Relaxed crystal structures

Nb5P4 (I4/m), relaxed in r2SCAN:
{"group": "I4/m", "cell": {"a": 9.713, "c": 3.412}, "sites": [["Nb", "2a", 0, 0, 0], ["Nb", "8h", 0.3011, 0.3716, 0], ["P", "8h", 0.059, 0.2696, 0]]}

Nb4Au (R-3m), relaxed in r2SCAN:
{"group": "R-3m", "cell": {"a": 4.689, "c": 14.116}, "sites": [["Au", "3a", 0, 0, 0], ["Nb", "6c", 0, 0, 0.2008], ["Nb", "6c", 0, 0, 0.4045]]}

Nb4Au (I4/m), relaxed in r2SCAN:
{"group": "I4/m", "cell": {"a": 7.189, "c": 3.466}, "sites": [["Au", "2a", 0, 0, 0], ["Nb", "8h", 0.1919, 0.3947, 0]]}
